Relaxed point defects in Nd2CO2N2 (P-3m1)

Each is one defect in a periodic cell, named by the atoms that it adds and removes. Nearby atoms may have rearranged, and its site needn't be the most stable one. Unless it was free, the lattice is the bulk crystal's, which may come from another functional.

One O vacancy (C9N18Nd18O17, charge +1, atomic moments summing to 0.4 μB), loosely relaxed in r2SCAN:
62
Lattice="5.8551 -3.3805 -8.3412 0 6.7609 -8.3412 5.8551 3.3805 8.3412" pbc="T T T"
N 5.863 3.365 -15.468
O 5.864 1.134 -13.372
O 3.99 4.56 -13.308
O 7.722 4.559 -13.312
Nd 5.857 1.123 -11.013
Nd 3.834 4.471 -10.965
Nd 7.884 4.462 -10.969
N 5.854 3.461 -9.593
C 5.857 3.401 -8.358
C 3.924 6.751 -8.362
C 1.961 3.384 -8.334
C 9.755 3.384 -8.334
N 3.896 0.011 -7.126
N 7.827 0.009 -7.126
N 5.859 3.338 -7.129
N 1.964 3.385 -7.104
N 9.759 3.385 -7.105
N 3.872 6.784 -7.132
N 7.851 6.786 -7.13
Nd 5.854 -1.122 -5.846
Nd 3.911 2.238 -5.673
Nd 7.809 2.246 -5.676
Nd 1.948 5.649 -5.664
Nd 5.854 5.635 -5.688
Nd 9.772 5.642 -5.669
O 3.902 4.501 -5.052
O 5.859 1.036 -4.961
O 1.961 1.128 -5.031
O 9.758 1.127 -5.028
O 7.809 4.509 -5.046
O 5.861 7.886 -5.045
O 3.915 2.266 -3.31
O 7.795 2.26 -3.309
O 1.962 5.634 -3.304
O 5.86 5.638 -3.322
O 9.747 5.636 -3.306
Nd 1.957 1.126 -2.666
Nd 9.762 1.131 -2.665
Nd 3.913 4.512 -2.671
Nd 7.805 4.511 -2.666
Nd 5.86 7.883 -2.668
Nd 5.851 1.203 -2.615
N 3.974 -0.041 -1.255
N 7.737 -0.04 -1.253
N 1.954 3.382 -1.248
N 5.858 3.376 -1.229
N 9.755 3.383 -1.248
N 3.9 6.761 -1.228
N 7.812 6.76 -1.227
C 7.792 -0.008 -0.019
C 1.966 3.387 -0.018
C 5.86 3.375 0.006
C 9.75 3.388 -0.018
C 5.859 10.128 -0.019
N 5.863 3.377 1.236
Nd 3.899 2.254 2.668
Nd 7.818 2.26 2.673
Nd 5.856 5.637 2.668
O 3.909 2.248 5.035
O 7.804 2.244 5.034
O 5.856 5.632 5.034
N 5.855 3.375 7.092

One N vacancy (C9N17Nd18O18, charge +1), loosely relaxed in r2SCAN:
62
Lattice="5.8551 -3.3805 -8.3412 0 6.7609 -8.3412 5.8551 3.3805 8.3412" pbc="T T T"
C 5.852 3.385 -16.301
O 5.862 1.168 -13.433
O 3.941 4.496 -13.426
O 7.777 4.482 -13.426
Nd 5.859 1.126 -11.028
Nd 3.903 4.503 -11.024
Nd 7.807 4.505 -11.021
N 5.853 3.379 -9.601
C 3.905 0.004 -8.353
C 1.959 3.38 -8.353
C 5.856 3.38 -8.368
N 3.912 0.007 -7.121
N 7.805 0.005 -7.122
N 1.964 3.384 -7.121
N 5.858 3.381 -7.136
N 9.756 3.383 -7.124
N 3.908 6.753 -7.122
N 7.808 6.753 -7.123
Nd 5.861 -1.062 -5.682
Nd 3.905 2.26 -5.714
Nd 7.801 2.26 -5.706
Nd 2.01 5.604 -5.675
Nd 5.856 5.634 -5.699
Nd 9.697 5.608 -5.672
O 1.963 1.138 -5.041
O 5.853 1.138 -5.035
O 9.749 1.132 -5.044
O 3.91 4.505 -5.037
O 7.801 4.504 -5.04
O 5.86 7.881 -5.041
O 5.848 -1.126 -3.325
O 7.804 2.249 -3.327
O 3.899 2.25 -3.331
O 1.961 5.628 -3.328
O 5.852 5.631 -3.322
O 9.748 5.627 -3.323
Nd 1.997 1.144 -2.686
Nd 9.72 1.146 -2.687
Nd 3.91 4.501 -2.655
Nd 7.799 4.503 -2.658
Nd 5.854 7.836 -2.689
Nd 5.856 1.13 -2.647
N 3.903 -0.002 -1.245
N 7.802 -0.002 -1.246
N 1.95 3.381 -1.245
N 5.853 3.38 -1.23
N 9.754 3.382 -1.244
N 3.901 6.757 -1.247
N 7.807 6.758 -1.244
C 3.906 -0.005 -0.013
C 7.804 -0.005 -0.014
C 1.95 3.384 -0.014
C 5.856 3.381 0.002
C 3.9 6.76 -0.015
N 5.858 3.382 1.235
Nd 3.905 2.251 2.648
Nd 7.805 2.256 2.649
Nd 5.856 5.636 2.658
O 3.919 2.263 5.045
O 7.785 2.26 5.048
O 5.858 5.606 5.051
N 5.858 3.376 7.545

One N vacancy (C9N17Nd18O18, charge -1, atomic moments summing to 0.9 μB), loosely relaxed in r2SCAN:
62
Lattice="5.8551 -3.3805 -8.3412 0 6.7609 -8.3412 5.8551 3.3805 8.3412" pbc="T T T"
O 5.828 1.111 -13.426
O 3.901 4.516 -13.421
O 7.809 4.539 -13.427
Nd 5.866 1.15 -11.061
Nd 7.795 4.488 -11.061
Nd 3.906 4.496 -11.041
N 5.83 3.392 -9.584
C 5.844 3.388 -8.35
C 3.888 0.031 -8.339
C 7.811 0.059 -8.339
C 9.71 3.347 -8.339
C 7.77 6.759 -8.34
C 0.419 6.52 -8.145
N 3.885 0.022 -7.107
N 7.832 0.07 -7.108
N 1.973 3.263 -7.138
N 9.713 3.328 -7.108
N 5.859 3.382 -7.12
N 4.015 6.807 -7.138
N 7.779 6.772 -7.108
Nd 1.817 5.712 -6.002
Nd 5.866 -1.11 -5.727
Nd 3.871 2.282 -5.661
Nd 5.825 5.648 -5.65
Nd 9.748 5.628 -5.733
Nd 7.816 2.245 -5.642
O 3.858 4.538 -5.097
O 1.938 1.113 -4.975
O 5.842 1.142 -5.034
O 9.778 1.115 -4.991
O 7.795 4.506 -5.033
O 5.861 7.907 -4.979
O 5.845 -1.13 -3.354
O 9.754 5.63 -3.358
O 1.903 5.658 -3.352
O 7.829 2.244 -3.28
O 3.879 2.253 -3.297
O 5.831 5.65 -3.29
Nd 5.86 1.133 -2.674
Nd 3.846 4.534 -2.742
Nd 7.795 4.507 -2.676
Nd 1.94 1.115 -2.567
Nd 9.787 1.104 -2.578
Nd 5.859 7.905 -2.572
N 3.959 -0.014 -1.257
N 7.846 6.716 -1.256
N 7.764 -0.013 -1.23
N 1.938 3.427 -1.229
N 5.846 3.384 -1.228
N 9.747 3.417 -1.229
N 3.854 6.745 -1.229
C 3.985 0.014 -0.026
C 5.856 3.381 0.002
C 7.838 6.682 -0.025
N 5.867 3.378 1.237
Nd 3.914 2.254 2.684
Nd 7.79 2.26 2.699
Nd 5.858 5.627 2.685
O 3.909 2.248 5.061
O 7.804 2.256 5.081
O 5.864 5.626 5.067
N 5.827 3.397 7.379

One N vacancy (C9N17Nd18O18, charge -4, atomic moments summing to 0.5 μB), loosely relaxed in r2SCAN:
62
Lattice="5.8551 -3.3805 -8.3412 0 6.7609 -8.3412 5.8551 3.3805 8.3412" pbc="T T T"
O 5.842 1.076 -13.499
O 7.84 4.547 -13.502
O 3.818 4.558 -13.407
Nd 5.889 1.181 -11.127
Nd 7.787 4.45 -11.13
Nd 3.922 4.494 -11.049
N 5.809 3.403 -9.583
C 3.885 0.043 -8.354
C 0.442 6.507 -8.412
C 7.759 6.754 -8.354
C 7.791 0.088 -8.303
C 5.842 3.389 -8.349
C 9.675 3.351 -8.303
N 3.87 0.013 -7.122
N 7.823 0.104 -7.074
N 1.997 3.206 -7.133
N 9.678 3.317 -7.073
N 5.876 3.373 -7.12
N 4.079 6.813 -7.134
N 7.78 6.789 -7.123
Nd 1.626 5.823 -6.406
Nd 5.845 -1.193 -5.76
Nd 9.818 5.679 -5.761
Nd 7.814 2.247 -5.625
Nd 3.861 2.254 -5.586
Nd 5.828 5.67 -5.578
O 1.933 1.097 -4.951
O 5.838 1.127 -5.043
O 9.788 1.108 -5.011
O 3.946 4.479 -5.042
O 7.799 4.522 -5.043
O 5.872 7.921 -4.955
O 5.851 -1.135 -3.388
O 9.758 5.636 -3.391
O 7.797 2.258 -3.294
O 1.957 5.627 -3.255
O 3.866 2.25 -3.235
O 5.843 5.664 -3.23
Nd 5.842 1.122 -2.708
Nd 3.878 4.529 -2.721
Nd 7.806 4.521 -2.706
Nd 9.862 1.063 -2.558
Nd 1.797 1.042 -2.297
Nd 5.847 8.059 -2.301
N 4.095 -0.034 -1.251
N 7.742 -0.036 -1.244
N 5.877 3.365 -1.226
N 9.753 3.447 -1.243
N 1.91 3.453 -1.192
N 7.93 6.611 -1.249
N 3.819 6.758 -1.191
C 4.06 0.011 -0.022
C 5.882 3.366 0.003
C 7.875 6.621 -0.02
N 5.882 3.37 1.235
Nd 3.934 2.236 2.711
Nd 5.882 5.615 2.709
Nd 7.754 2.286 2.772
O 3.864 2.182 5.038
O 5.892 5.705 5.042
O 7.818 2.243 5.178
N 5.598 3.528 7.163

One Nd vacancy (C9N18Nd17O18, charge -3), relaxed in r2SCAN:
62
Lattice="5.8551 -3.3805 -8.3412 0 6.7609 -8.3412 5.8551 3.3805 8.3412" pbc="T T T"
N 5.857 2.903 -15.567
O 5.855 1.098 -13.323
O 3.727 4.404 -13.33
O 7.988 4.402 -13.33
Nd 3.922 4.515 -11.068
Nd 7.786 4.516 -11.068
Nd 5.853 1.105 -10.98
N 5.847 3.29 -9.562
C 5.851 3.361 -8.337
N 3.491 0.236 -7.229
N 8.217 0.238 -7.228
N 1.935 3.37 -7.114
N 5.855 3.43 -7.106
N 9.78 3.369 -7.11
N 3.951 6.733 -7.109
N 7.763 6.731 -7.111
Nd 3.914 2.221 -5.663
Nd 7.794 2.222 -5.663
Nd 5.854 5.632 -5.661
Nd 1.933 5.656 -5.661
Nd 9.779 5.658 -5.664
O 1.928 1.136 -4.982
O 9.782 1.14 -4.983
O 5.853 1.33 -4.987
O 3.901 4.502 -5.029
O 7.809 4.504 -5.03
O 5.856 7.889 -5.031
O 3.87 2.259 -3.28
O 7.836 2.257 -3.281
O 1.942 5.602 -3.279
O 5.853 5.634 -3.31
O 9.764 5.603 -3.281
O 5.852 -1.129 -3.03
Nd 5.855 1.103 -2.726
Nd 3.892 4.497 -2.675
Nd 7.819 4.498 -2.677
Nd 5.853 7.904 -2.676
Nd 1.932 1.133 -2.641
Nd 9.777 1.132 -2.642
N 1.926 3.366 -1.291
N 9.776 3.366 -1.292
N 3.823 0.04 -1.224
N 7.879 0.039 -1.226
N 5.854 3.394 -1.233
N 7.786 6.747 -1.235
N 3.914 6.753 -1.23
C 2.136 3.487 -0.075
C 9.569 3.486 -0.076
C 5.856 9.922 -0.073
C 3.887 0.005 0.002
C 7.82 0.004 0
C 5.857 3.397 0.001
C 7.788 6.749 -0.001
C 3.92 6.751 0.003
N 5.86 3.398 1.229
Nd 3.873 2.257 2.678
Nd 7.839 2.256 2.678
Nd 5.855 5.634 2.686
O 5.853 5.632 5.039
O 3.919 2.272 5.058
O 7.784 2.272 5.06
N 5.854 3.401 7.053

One Nd vacancy (C9N18Nd17O18, charge -2, atomic moments summing to 0.7 μB), loosely relaxed in r2SCAN:
62
Lattice="5.8551 -3.3805 -8.3412 0 6.7609 -8.3412 5.8551 3.3805 8.3412" pbc="T T T"
N 5.849 2.913 -15.561
O 5.855 1.1 -13.333
O 3.725 4.41 -13.322
O 7.984 4.404 -13.329
Nd 3.927 4.514 -11.068
Nd 7.782 4.51 -11.068
Nd 5.854 1.116 -10.995
N 5.853 3.289 -9.568
C 5.856 3.359 -8.343
N 3.507 0.228 -7.223
N 8.207 0.236 -7.222
N 1.936 3.375 -7.113
N 5.86 3.426 -7.112
N 9.775 3.372 -7.112
N 3.944 6.737 -7.111
N 7.769 6.734 -7.113
Nd 3.923 2.229 -5.66
Nd 7.787 2.226 -5.66
Nd 5.851 5.632 -5.675
Nd 1.94 5.66 -5.653
Nd 9.769 5.665 -5.652
O 1.935 1.14 -4.995
O 9.779 1.137 -4.99
O 5.853 1.324 -4.983
O 3.904 4.507 -5.035
O 7.801 4.508 -5.023
O 5.853 7.883 -5.035
O 3.866 2.263 -3.278
O 7.83 2.269 -3.278
O 1.945 5.594 -3.277
O 5.852 5.632 -3.308
O 9.76 5.604 -3.274
O 5.848 -1.132 -3.027
Nd 1.94 1.122 -2.659
Nd 5.851 1.099 -2.72
Nd 9.77 1.132 -2.655
Nd 3.904 4.498 -2.684
Nd 7.811 4.507 -2.673
Nd 5.87 7.886 -2.687
N 1.917 3.352 -1.28
N 9.785 3.361 -1.286
N 3.82 0.041 -1.227
N 7.881 0.037 -1.228
N 5.849 3.393 -1.234
N 3.916 6.748 -1.233
N 7.787 6.752 -1.233
C 2.127 3.48 -0.069
C 9.582 3.479 -0.072
C 5.854 9.935 -0.067
C 3.883 0.008 -0.001
C 7.824 0.004 -0.002
C 5.85 3.395 -0.002
C 3.918 6.75 -0.001
C 7.788 6.753 0
N 5.852 3.395 1.227
Nd 3.876 2.251 2.688
Nd 7.83 2.25 2.687
Nd 5.853 5.625 2.681
O 5.856 5.634 5.037
O 3.933 2.27 5.07
O 7.787 2.271 5.065
N 5.858 3.416 7.062

One interstitial O atom (C9N18Nd18O19, charge -2), relaxed in r2SCAN:
64
Lattice="5.8551 -3.3805 -8.3412 0 6.7609 -8.3412 5.8551 3.3805 8.3412" pbc="T T T"
N 5.859 3.377 -15.49
O 5.857 0.96 -13.44
O 3.767 4.582 -13.44
O 7.947 4.585 -13.44
O 5.857 3.377 -12.518
Nd 5.855 1.246 -11.102
Nd 4.006 4.443 -11.105
Nd 7.704 4.439 -11.104
N 5.855 3.376 -9.541
C 3.908 -0.003 -8.345
C 5.859 3.377 -8.312
C 7.806 6.754 -8.344
N 3.909 0.015 -7.114
N 7.812 0.013 -7.112
N 1.967 3.368 -7.116
N 5.862 3.377 -7.084
N 9.746 3.369 -7.112
N 7.794 6.75 -7.112
N 3.922 6.759 -7.115
Nd 3.908 2.255 -5.677
Nd 7.804 2.254 -5.677
Nd 5.856 5.629 -5.677
Nd 5.855 -1.246 -5.588
Nd 1.847 5.69 -5.584
Nd 9.861 5.689 -5.586
O 1.963 1.128 -5.032
O 5.857 1.131 -5.039
O 9.751 1.13 -5.034
O 3.914 4.5 -5.043
O 7.799 4.502 -5.038
O 5.857 7.875 -5.032
O 5.853 -0.97 -3.254
O 3.893 2.243 -3.313
O 7.815 2.247 -3.314
O 9.617 5.548 -3.251
O 5.854 5.643 -3.315
O 2.093 5.548 -3.249
Nd 1.946 1.122 -2.671
Nd 9.762 1.12 -2.672
Nd 5.855 1.164 -2.661
Nd 3.944 4.48 -2.663
Nd 7.767 4.483 -2.659
Nd 5.855 7.891 -2.671
N 3.89 0.005 -1.238
N 7.815 0.002 -1.235
N 1.95 3.36 -1.235
N 5.85 3.378 -1.229
N 9.757 3.359 -1.236
N 3.914 6.763 -1.235
N 7.787 6.763 -1.239
C 3.905 -0.001 -0.006
C 1.951 3.377 -0.003
C 5.856 3.378 -0.002
C 3.902 6.758 -0.003
C 7.806 6.758 -0.006
N 5.861 3.378 1.224
Nd 3.94 2.273 2.653
Nd 7.772 2.269 2.655
Nd 5.856 5.587 2.652
O 3.908 2.253 5.033
O 7.8 2.255 5.033
O 5.854 5.625 5.033
N 5.851 3.379 7.076
C 5.855 3.377 8.305

One interstitial O atom (C9N18Nd18O19, charge -1, atomic moments summing to 0.9 μB), relaxed in r2SCAN:
64
Lattice="5.8551 -3.3805 -8.3412 0 6.7609 -8.3412 5.8551 3.3805 8.3412" pbc="T T T"
N 5.858 3.375 -15.485
O 5.856 1.088 -13.358
O 3.776 4.586 -13.436
O 7.939 4.587 -13.437
O 5.856 3.379 -12.509
Nd 3.94 4.443 -11.076
Nd 7.77 4.442 -11.078
Nd 5.856 1.191 -11.017
N 5.854 3.38 -9.549
C 3.917 6.738 -8.362
C 7.795 6.738 -8.363
C 1.939 3.396 -8.326
C 5.857 3.378 -8.319
C 9.77 3.398 -8.326
N 3.908 0.022 -7.112
N 7.811 0.022 -7.112
N 1.945 3.413 -7.093
N 5.859 3.374 -7.09
N 9.773 3.415 -7.093
N 3.923 6.76 -7.131
N 7.797 6.757 -7.132
Nd 5.857 -1.199 -5.672
Nd 3.909 2.255 -5.68
Nd 7.804 2.254 -5.68
Nd 5.857 5.628 -5.681
Nd 1.917 5.693 -5.614
Nd 9.795 5.694 -5.613
O 1.95 1.147 -5.032
O 5.857 1.107 -5.047
O 9.764 1.147 -5.03
O 3.916 4.501 -5.043
O 7.799 4.501 -5.041
O 5.858 7.878 -5.04
O 5.854 -1.093 -3.33
O 3.909 2.23 -3.32
O 7.799 2.228 -3.32
O 9.633 5.548 -3.252
O 2.075 5.551 -3.256
O 5.852 5.634 -3.312
Nd 1.951 1.12 -2.672
Nd 5.855 1.106 -2.68
Nd 9.759 1.118 -2.67
Nd 3.942 4.47 -2.656
Nd 7.766 4.47 -2.655
Nd 5.854 7.883 -2.67
N 3.912 -0.04 -1.254
N 7.793 -0.038 -1.255
N 5.85 3.319 -1.234
N 9.751 3.349 -1.234
N 1.951 3.35 -1.233
N 3.913 6.757 -1.216
N 7.789 6.754 -1.216
C 1.953 3.376 -0.002
C 5.854 3.38 -0.006
C 9.758 3.375 -0.002
N 5.858 3.441 1.221
Nd 3.947 2.286 2.647
Nd 7.766 2.287 2.651
Nd 5.856 5.648 2.673
O 3.914 2.253 5.032
O 7.795 2.252 5.036
O 5.854 5.644 5.042
N 5.853 3.378 7.079
C 5.855 3.376 8.309

One interstitial N atom (C9N19Nd18O18, charge +1), loosely relaxed in r2SCAN:
64
Lattice="5.8551 -3.3805 -8.3412 0 6.7609 -8.3412 5.8551 3.3805 8.3412" pbc="T T T"
N 5.834 3.37 -15.463
O 5.848 1.112 -13.363
O 7.92 4.569 -13.417
O 4.066 4.583 -13.202
N 5.341 4.266 -12.515
Nd 5.833 1.149 -11.022
Nd 7.854 4.459 -11.038
Nd 3.781 4.392 -10.734
N 5.87 3.393 -9.566
C 5.874 3.38 -8.332
C 9.753 3.388 -8.345
C 7.819 6.738 -8.346
C 3.937 6.753 -8.342
N 7.941 0.042 -7.17
N 3.911 -0.038 -7.114
N 1.959 3.385 -7.065
N 5.869 3.366 -7.103
N 9.787 3.404 -7.113
N 3.938 6.761 -7.113
N 7.929 6.802 -7.117
Nd 6.022 -1.064 -5.953
Nd 3.917 2.25 -5.689
Nd 7.84 2.244 -5.686
Nd 5.859 5.618 -5.683
Nd 9.768 5.559 -5.656
Nd 1.941 5.666 -5.666
O 5.881 1.104 -5.07
O 3.898 4.5 -5.051
O 1.968 1.102 -5.019
O 9.785 1.128 -5.024
O 7.798 4.482 -5.049
O 5.904 7.874 -5.036
O 5.707 -1.233 -3.488
O 3.919 2.225 -3.336
O 7.784 2.203 -3.31
O 1.967 5.63 -3.325
O 5.839 5.615 -3.327
O 9.645 5.565 -3.276
Nd 1.949 1.112 -2.666
Nd 5.835 1.113 -2.695
Nd 9.768 1.119 -2.671
Nd 7.747 4.441 -2.657
Nd 3.906 4.478 -2.68
Nd 5.846 7.858 -2.662
N 1.941 3.374 -1.285
N 7.709 -0.086 -1.233
N 3.93 -0.025 -1.236
N 5.813 3.277 -1.234
N 9.739 3.35 -1.236
N 3.867 6.748 -1.236
N 7.703 6.665 -1.18
C 2.017 3.401 -0.06
C 5.891 3.317 -0.004
C 9.747 3.346 -0.008
C 5.844 10.121 -0.015
C 7.754 6.713 0.052
N 5.965 3.364 1.225
Nd 3.987 2.272 2.644
Nd 7.813 2.266 2.696
Nd 5.872 5.626 2.676
O 3.924 2.242 5.042
O 5.86 5.635 5.042
O 7.819 2.209 5.071
N 5.859 3.359 7.097

One interstitial N atom (C9N19Nd18O18, charge -3), loosely relaxed in r2SCAN:
64
Lattice="5.8551 -3.3805 -8.3412 0 6.7609 -8.3412 5.8551 3.3805 8.3412" pbc="T T T"
C 5.858 3.381 -16.661
N 5.852 3.378 -15.431
O 5.874 1.11 -13.398
O 3.896 4.519 -13.398
O 7.825 4.51 -13.412
Nd 3.894 4.515 -11.054
Nd 5.858 1.106 -11.048
Nd 7.84 4.51 -11.048
N 5.828 3.367 -9.556
C 3.849 6.573 -8.356
C 3.97 0.007 -8.334
C 7.556 0.035 -8.34
C 1.993 3.425 -8.334
C 5.835 3.366 -8.326
C 9.747 3.406 -8.301
C 7.819 6.734 -8.311
N 3.965 0.023 -7.101
N 7.562 0.089 -7.111
N 2.003 3.41 -7.103
N 5.846 3.367 -7.092
N 9.737 3.401 -7.071
N 3.887 6.559 -7.126
N 7.817 6.722 -7.081
Nd 5.856 -1.09 -5.599
Nd 7.77 2.24 -5.616
Nd 3.921 2.263 -5.598
Nd 1.994 5.612 -5.591
Nd 5.823 5.608 -5.596
Nd 9.763 5.632 -5.648
O 9.729 1.08 -5.125
O 5.794 7.875 -5.107
O 1.992 1.146 -4.983
O 7.794 4.503 -5.017
O 5.828 1.16 -4.896
O 3.92 4.463 -4.938
O 5.862 -1.112 -3.251
O 7.844 2.215 -3.295
O 9.779 5.649 -3.315
O 5.835 5.657 -3.265
O 3.866 2.232 -3.245
O 1.974 5.617 -3.244
Nd 9.766 1.078 -2.735
Nd 5.82 7.899 -2.73
Nd 1.935 1.114 -2.637
Nd 7.789 4.488 -2.582
Nd 5.823 1.274 -2.402
Nd 4.022 4.344 -2.282
N 3.815 -0.179 -1.241
N 7.817 -0.013 -1.2
N 1.684 3.369 -1.224
N 9.835 3.367 -1.223
N 6.236 3.527 -1.21
N 3.903 6.782 -1.19
N 7.837 6.827 -1.224
N 4.322 2.695 -0.232
C 5.55 3.229 -0.059
N 6.071 3.472 1.214
Nd 3.978 2.319 2.17
Nd 7.728 2.319 2.56
Nd 5.883 5.531 2.557
O 7.766 2.259 4.983
O 5.84 5.585 4.964
O 3.902 2.249 5.1
N 5.863 3.383 7.129

One interstitial N atom (C9N19Nd18O18, charge -2, atomic moments summing to 0.7 μB), relaxed in r2SCAN:
64
Lattice="5.8551 -3.3805 -8.3412 0 6.7609 -8.3412 5.8551 3.3805 8.3412" pbc="T T T"
N 5.847 3.367 -15.444
O 5.868 1.123 -13.387
O 3.893 4.483 -13.376
O 7.834 4.499 -13.419
Nd 7.845 4.501 -11.053
Nd 5.844 1.096 -11.038
Nd 3.885 4.496 -11.027
N 5.842 3.363 -9.565
C 3.949 -0.017 -8.334
C 7.516 -0.019 -8.332
C 1.979 3.399 -8.326
C 5.841 3.367 -8.335
C 9.752 3.439 -8.318
C 3.892 6.666 -8.35
C 7.835 6.707 -8.342
C 11.694 6.74 -8.333
N 3.955 0.002 -7.102
N 7.523 0.037 -7.105
N 2.005 3.406 -7.095
N 5.843 3.373 -7.101
N 9.745 3.423 -7.089
N 3.91 6.651 -7.119
N 7.816 6.712 -7.111
Nd 7.788 2.228 -5.678
Nd 5.843 -1.131 -5.633
Nd 3.917 2.257 -5.6
Nd 1.99 5.605 -5.614
Nd 5.835 5.598 -5.615
Nd 9.745 5.612 -5.643
O 9.743 1.097 -5.119
O 5.832 7.863 -5.089
O 1.997 1.137 -4.978
O 3.921 4.471 -4.957
O 7.784 4.48 -5.004
O 5.837 1.139 -4.944
O 5.863 -1.157 -3.28
O 7.854 2.208 -3.346
O 9.749 5.623 -3.294
O 3.884 2.246 -3.204
O 1.978 5.608 -3.249
O 5.829 5.621 -3.243
Nd 9.771 1.084 -2.727
Nd 5.834 7.885 -2.715
Nd 1.931 1.112 -2.647
Nd 5.885 1.168 -2.559
Nd 7.779 4.44 -2.576
Nd 3.957 4.427 -2.384
N 3.878 -0.078 -1.237
N 7.852 -0.062 -1.232
N 1.659 3.306 -1.218
N 6.169 3.253 -1.214
N 9.804 3.344 -1.224
N 3.906 6.832 -1.208
N 7.805 6.774 -1.216
N 4.244 3.335 0.003
C 5.582 3.357 0.006
N 6.168 3.482 1.225
Nd 3.952 2.293 2.402
Nd 7.777 2.287 2.588
Nd 5.882 5.56 2.58
O 7.777 2.247 5.014
O 3.916 2.253 4.974
O 5.832 5.588 4.963
N 5.832 3.35 7.116

One interstitial Nd atom (C9N18Nd19O18, charge +3), loosely relaxed in r2SCAN:
64
Lattice="5.8551 -3.3805 -8.3412 0 6.7609 -8.3412 5.8551 3.3805 8.3412" pbc="T T T"
N 5.751 3.316 -15.515
O 5.84 1.123 -13.335
O 3.893 4.491 -13.336
Nd 5.813 1.137 -10.991
Nd 3.893 4.462 -10.997
Nd 7.808 4.506 -10.74
N 5.828 3.366 -9.517
C 7.811 0.214 -8.41
C 4.089 6.655 -8.409
C 11.525 6.651 -8.407
C 3.963 -0.036 -8.318
C 5.853 3.379 -8.285
C 9.761 3.378 -8.285
C 1.95 3.45 -8.317
C 7.806 6.762 -8.285
N 7.814 0.123 -7.176
N 4.013 6.702 -7.176
N 3.965 -0.035 -7.086
N 5.884 3.396 -7.056
N 9.736 3.395 -7.055
N 1.953 3.452 -7.085
N 7.81 6.731 -7.056
Nd 3.945 2.276 -5.735
Nd 7.801 2.303 -5.622
Nd 5.898 5.611 -5.623
Nd 9.717 5.614 -5.621
Nd 5.737 -1.063 -5.546
Nd 1.951 5.492 -5.538
O 1.958 1.127 -5.179
O 5.863 1.139 -4.991
O 9.751 1.142 -4.993
O 3.92 4.507 -4.994
O 5.867 7.869 -4.995
O 7.808 4.508 -4.948
O 5.929 -1.168 -3.266
O 3.899 2.253 -3.348
O 7.809 2.268 -3.262
O 5.868 5.623 -3.261
O 9.741 5.621 -3.261
O 1.951 5.721 -3.268
Nd 1.949 1.124 -2.955
Nd 3.943 4.512 -2.653
Nd 5.863 7.852 -2.656
Nd 5.881 1.161 -2.649
Nd 9.733 1.153 -2.648
Nd 7.809 4.502 -2.572
N 3.866 0.018 -1.271
N 1.952 3.341 -1.272
N 7.803 0.025 -1.176
N 5.795 3.346 -1.209
N 9.812 3.345 -1.209
N 3.924 6.745 -1.175
N 7.803 6.824 -1.208
C 5.794 3.346 0.023
Nd 1.951 1.13 0.368
N 5.797 3.348 1.255
Nd 7.802 2.21 2.608
Nd 5.821 5.65 2.608
O 1.952 1.119 2.662
Nd 4.025 2.317 2.799
O 7.808 2.254 4.993
O 5.855 5.637 4.994
O 3.824 2.211 5.074
N 5.887 3.397 7.072

One interstitial Nd atom (C9N18Nd19O18, charge +2, atomic moments summing to 0.6 μB), relaxed in r2SCAN:
64
Lattice="5.8551 -3.3805 -8.3412 0 6.7609 -8.3412 5.8551 3.3805 8.3412" pbc="T T T"
N 5.672 3.122 -15.512
O 7.753 4.538 -13.761
O 5.842 1.1 -13.319
O 3.877 4.465 -13.322
Nd 5.851 1.109 -10.985
Nd 3.906 4.45 -10.967
Nd 7.815 4.501 -10.911
N 5.89 3.339 -9.545
C 7.934 0.319 -8.407
C 11.494 6.489 -8.404
C 3.96 -0.033 -8.316
C 1.944 3.417 -8.317
C 5.886 3.37 -8.314
C 9.76 3.381 -8.304
C 7.828 6.736 -8.314
N 7.937 0.287 -7.173
N 3.73 6.867 -7.214
N 3.938 -0.015 -7.084
N 1.949 3.418 -7.086
N 5.881 3.402 -7.083
N 9.754 3.389 -7.072
N 7.799 6.73 -7.083
Nd 3.94 2.282 -5.721
Nd 5.87 5.625 -5.662
Nd 7.824 2.313 -5.608
Nd 1.936 5.535 -5.583
Nd 9.712 5.592 -5.612
Nd 5.692 -1.032 -5.511
O 1.983 1.107 -5.142
O 9.775 1.149 -4.98
O 5.878 1.171 -4.981
O 3.913 4.519 -5.032
O 7.77 4.527 -4.96
O 5.849 7.872 -5.031
O 3.928 2.259 -3.34
O 5.865 5.629 -3.293
O 1.959 5.672 -3.293
O 5.901 -1.155 -3.242
O 7.838 2.277 -3.245
O 9.757 5.592 -3.248
Nd 2.021 1.088 -2.881
Nd 3.944 4.515 -2.67
Nd 5.871 7.849 -2.669
Nd 5.906 1.149 -2.625
Nd 9.765 1.136 -2.647
Nd 7.804 4.51 -2.588
N 4.069 -0.095 -1.307
N 1.998 3.385 -1.257
N 7.856 -0.018 -1.204
N 9.828 3.336 -1.205
N 5.812 3.37 -1.209
N 3.909 6.755 -1.196
N 7.795 6.794 -1.208
C 3.929 -0.012 -0.098
C 5.817 3.366 0.023
Nd 1.638 1.306 0.445
N 5.825 3.362 1.254
Nd 7.802 2.205 2.621
Nd 5.85 5.637 2.645
Nd 3.984 2.316 2.754
O 3.874 2.222 5.046
O 7.814 2.229 5.002
O 5.912 5.597 5.038
N 5.867 3.335 7.086
